Relaxed structures from a DFT study of a free-standing (010) film of 6 cation layers cut from polar orthorhombic (Pca21) ZrO2; polar axis c, with 2 × (O added as a peroxide) on each face per 27 Å² cell

They can include metastable forms, forms that only their symmetry keeps from distorting, and reference structures, such as a clean host or a free molecule. Many lattices were held, and may come from another functional. Learned potentials proposed many of the starting structures, and made any amorphous part.

A film (28 O and 12 Zr atoms), relaxed in r2SCAN+rVV10:
40
Lattice="5.0847 0 0 0 5.2732 0 0 0 29.5" pbc="T T F"
O 4.436 3.504 6.977
O 0.255 4.57 7.025
O 2.943 0.852 7.374
O 1.886 1.898 7.497
Zr 1.284 0.089 8.492
Zr 3.702 2.5 8.514
O 2.54 4.005 9.448
O 5.028 1.24 9.64
O 5.067 3.816 9.558
O 2.502 1.294 10.055
Zr 1.25 2.77 10.858
Zr 3.813 5.103 10.879
O 3.084 3.349 11.858
O 0.579 4.601 11.852
O 0.519 1.925 12.534
O 3.136 0.678 12.63
Zr 1.258 0.157 13.571
Zr 3.788 2.469 13.574
O 5.077 3.864 14.555
O 2.522 4.046 14.553
O 5.077 1.227 14.944
O 2.522 1.409 14.947
Zr 1.258 2.793 15.929
Zr 3.788 5.105 15.926
O 3.136 3.314 16.87
O 0.518 4.561 16.966
O 3.083 0.711 17.641
O 0.579 1.963 17.647
Zr 1.249 0.132 18.641
Zr 3.813 2.465 18.622
O 2.502 3.93 19.445
O 5.067 1.178 19.941
O 5.027 3.875 19.86
O 2.54 1.368 20.051
Zr 1.283 2.724 21.008
Zr 3.702 5.135 20.986
O 1.885 4.533 22.003
O 2.943 3.488 22.127
O 4.436 0.867 22.523
O 0.255 1.933 22.476
